Relaxed surfaces of Sr3Ir (Cmcm)

Miller indices refer to the conventional cell with roughly a = 4.3 Å, b = 13.6 Å, c = 9.9 Å. A slab's termination, or an adsorbate's site, needn't be the most stable one. Unless it was free, the lattice is the bulk crystal's, which may come from another functional.

A (010) slab (4 Ir and 12 Sr atoms), relaxed in RPBE:
16
Lattice="4.277 0 0 0 9.7504 0 0 0 26.6486" pbc="T T F"
Sr 0 7.313 7.43
Sr 2.139 0.689 8.39
Sr 2.139 4.187 8.39
Ir 2.139 7.313 9.537
Ir 0 2.438 9.908
Sr 0 5.557 11.069
Sr 0 9.068 11.069
Sr 2.139 2.438 12.064
Sr 2.139 7.313 14.585
Sr 0 0.682 15.58
Sr 0 4.193 15.58
Ir 0 7.313 16.741
Ir 2.139 2.438 17.112
Sr 2.139 5.564 18.259
Sr 2.139 9.062 18.259
Sr 0 2.438 19.218

A (010) slab with N added as an adsorbate (8 Ir, 1 N and 24 Sr atoms), relaxed in RPBE with the first 16 atoms held:
33
Lattice="8.5541 0 0 0 9.7504 0 0 0 26.6486" pbc="T T F"
Sr 0 7.313 6.18
Sr 4.277 7.313 6.18
Sr 2.139 0.689 7.14
Sr 6.416 0.689 7.14
Sr 2.139 4.187 7.14
Sr 6.416 4.187 7.14
Ir 2.139 7.313 8.287
Ir 6.416 7.313 8.287
Ir 0 2.438 8.658
Ir 4.277 2.438 8.658
Sr 0 5.557 9.819
Sr 4.277 5.557 9.819
Sr 0 9.068 9.819
Sr 4.277 9.068 9.819
Sr 2.139 2.438 10.814
Sr 6.416 2.438 10.814
Sr 2.239 7.309 13.249
Sr 6.322 7.309 13.256
Sr 0 0.679 14.294
Sr 0 4.187 14.294
Sr 4.277 0.678 14.424
Sr 4.277 4.189 14.423
Ir 0.009 7.307 15.301
Ir 4.277 7.309 15.544
Ir 2.092 2.433 15.904
Ir 6.461 2.433 15.904
Sr 2.095 5.604 17.092
Sr 6.456 5.605 17.097
Sr 2.094 9.015 17.094
Sr 6.457 9.014 17.099
N 8.543 7.311 17.199
Sr 4.276 2.435 17.989
Sr 8.553 2.435 18.035

A (010) slab with N added as an adsorbate (8 Ir, 1 N and 24 Sr atoms), relaxed in RPBE with the first 16 atoms held:
33
Lattice="8.5541 0 0 0 9.7504 0 0 0 26.6486" pbc="T T F"
Sr 0 7.313 6.18
Sr 4.277 7.313 6.18
Sr 2.139 0.689 7.14
Sr 6.416 0.689 7.14
Sr 2.139 4.187 7.14
Sr 6.416 4.187 7.14
Ir 2.139 7.313 8.287
Ir 6.416 7.313 8.287
Ir 0 2.438 8.658
Ir 4.277 2.438 8.658
Sr 0 5.557 9.819
Sr 4.277 5.557 9.819
Sr 0 9.068 9.819
Sr 4.277 9.068 9.819
Sr 2.139 2.438 10.814
Sr 6.416 2.438 10.814
Sr 2.135 7.291 13.335
Sr 6.419 7.291 13.335
Sr 4.277 0.626 14.335
Sr 0 0.7 14.361
Sr 4.277 4.126 14.363
Sr 0 4.134 14.509
Ir 4.277 7.221 15.49
Ir 0 7.523 15.552
Ir 2.221 2.345 15.953
Ir 6.333 2.345 15.953
N 0 5.82 16.339
Sr 2.197 9.034 17.036
Sr 6.357 9.034 17.036
Sr 2.264 5.431 17.173
Sr 6.29 5.431 17.173
Sr 0 2.398 17.976
Sr 4.277 2.301 18.155

A (010) slab with O added as an adsorbate (8 Ir, 1 O and 24 Sr atoms), relaxed in RPBE with the first 16 atoms held:
33
Lattice="8.5541 0 0 0 9.7504 0 0 0 26.6486" pbc="T T F"
Sr 0 7.313 6.18
Sr 4.277 7.313 6.18
Sr 2.139 0.689 7.14
Sr 6.416 0.689 7.14
Sr 2.139 4.187 7.14
Sr 6.416 4.187 7.14
Ir 2.139 7.313 8.287
Ir 6.416 7.313 8.287
Ir 0 2.438 8.658
Ir 4.277 2.438 8.658
Sr 0 5.557 9.819
Sr 4.277 5.557 9.819
Sr 0 9.068 9.819
Sr 4.277 9.068 9.819
Sr 2.139 2.438 10.814
Sr 6.416 2.438 10.814
Sr 2.152 7.433 13.305
Sr 6.402 7.433 13.305
Sr 0 4.309 14.234
Sr 4.277 4.279 14.215
Sr 0 0.777 14.43
Sr 4.277 0.703 14.5
Ir 0 7.325 15.379
Ir 4.277 7.367 15.444
Ir 2.177 2.645 15.763
Ir 6.377 2.645 15.763
Sr 2.166 5.664 16.885
Sr 6.388 5.664 16.885
Sr 1.922 9.18 17.288
Sr 6.632 9.18 17.288
Sr 4.277 2.588 17.917
Sr 0 2.525 17.997
O 0 0.27 18.211

A (010) slab (8 Ir and 24 Sr atoms), relaxed in RPBE with the first 16 atoms held:
32
Lattice="8.5541 0 0 0 9.7504 0 0 0 26.6486" pbc="T T F"
Sr 0 7.313 6.18
Sr 4.277 7.313 6.18
Sr 2.139 0.689 7.14
Sr 6.416 0.689 7.14
Sr 2.139 4.187 7.14
Sr 6.416 4.187 7.14
Ir 2.139 7.313 8.287
Ir 6.416 7.313 8.287
Ir 0 2.438 8.658
Ir 4.277 2.438 8.658
Sr 0 5.557 9.819
Sr 4.277 5.557 9.819
Sr 0 9.068 9.819
Sr 4.277 9.068 9.819
Sr 2.139 2.438 10.814
Sr 6.416 2.438 10.814
Sr 2.139 7.273 13.346
Sr 6.416 7.273 13.346
Sr 0 0.645 14.348
Sr 4.277 0.645 14.348
Sr 0 4.155 14.355
Sr 4.277 4.155 14.355
Ir 0 7.271 15.499
Ir 4.277 7.271 15.499
Ir 2.139 2.396 15.884
Ir 6.416 2.396 15.884
Sr 2.139 5.525 17.031
Sr 6.416 5.525 17.031
Sr 2.138 9.019 17.024
Sr 6.416 9.019 17.024
Sr 0 2.395 17.994
Sr 4.277 2.395 17.994

A (010) slab with C added as an adsorbate (1 C, 8 Ir and 24 Sr atoms), relaxed in RPBE with the first 16 atoms held:
33
Lattice="8.5541 0 0 0 9.7504 0 0 0 26.6486" pbc="T T F"
Sr 0 7.313 6.18
Sr 4.277 7.313 6.18
Sr 2.139 0.689 7.14
Sr 6.416 0.689 7.14
Sr 2.139 4.187 7.14
Sr 6.416 4.187 7.14
Ir 2.139 7.313 8.287
Ir 6.416 7.313 8.287
Ir 0 2.438 8.658
Ir 4.277 2.438 8.658
Sr 0 5.557 9.819
Sr 4.277 5.557 9.819
Sr 0 9.068 9.819
Sr 4.277 9.068 9.819
Sr 2.139 2.438 10.814
Sr 6.416 2.438 10.814
Sr 2.048 7.313 13.261
Sr 6.506 7.313 13.261
Sr 0 0.692 14.374
Sr 4.277 0.701 14.362
Sr 0 4.183 14.374
Sr 4.277 4.174 14.362
Ir 0 7.313 15.515
Ir 4.277 7.313 15.522
Ir 2.155 2.438 15.94
Ir 6.399 2.438 15.94
Sr 2.079 5.553 17.1
Sr 6.475 5.553 17.1
Sr 2.079 9.072 17.1
Sr 6.475 9.072 17.1
C 4.277 7.313 17.32
Sr 0 2.438 18.045
Sr 4.277 2.438 18.048

A (010) slab with CH3 added as an adsorbate (1 C, 3 H, 8 Ir and 24 Sr atoms), relaxed in RPBE with the first 16 atoms held:
36
Lattice="8.5541 0 0 0 9.7504 0 0 0 26.6486" pbc="T T F"
Sr 0 7.313 6.18
Sr 4.277 7.313 6.18
Sr 2.139 0.689 7.14
Sr 6.416 0.689 7.14
Sr 2.139 4.187 7.14
Sr 6.416 4.187 7.14
Ir 2.139 7.313 8.287
Ir 6.416 7.313 8.287
Ir 0 2.438 8.658
Ir 4.277 2.438 8.658
Sr 0 5.557 9.819
Sr 4.277 5.557 9.819
Sr 0 9.068 9.819
Sr 4.277 9.068 9.819
Sr 2.139 2.438 10.814
Sr 6.416 2.438 10.814
Sr 2.166 7.319 13.339
Sr 6.403 7.318 13.339
Sr 0.007 0.693 14.255
Sr 0.006 4.209 14.32
Sr 4.284 4.181 14.313
Sr 4.284 0.636 14.41
Ir 0.007 7.317 15.445
Ir 4.284 7.314 15.518
Ir 2.136 2.442 15.827
Ir 6.431 2.442 15.827
Sr 2.163 5.584 16.994
Sr 6.403 5.584 16.995
Sr 1.993 9.118 17.1
Sr 6.573 9.117 17.1
Sr 4.283 2.455 17.933
Sr 0.006 2.408 17.977
C 0.008 9.647 19.175
H 0.015 8.542 19.301
H 0.88 0.234 19.782
H 7.689 0.224 19.785
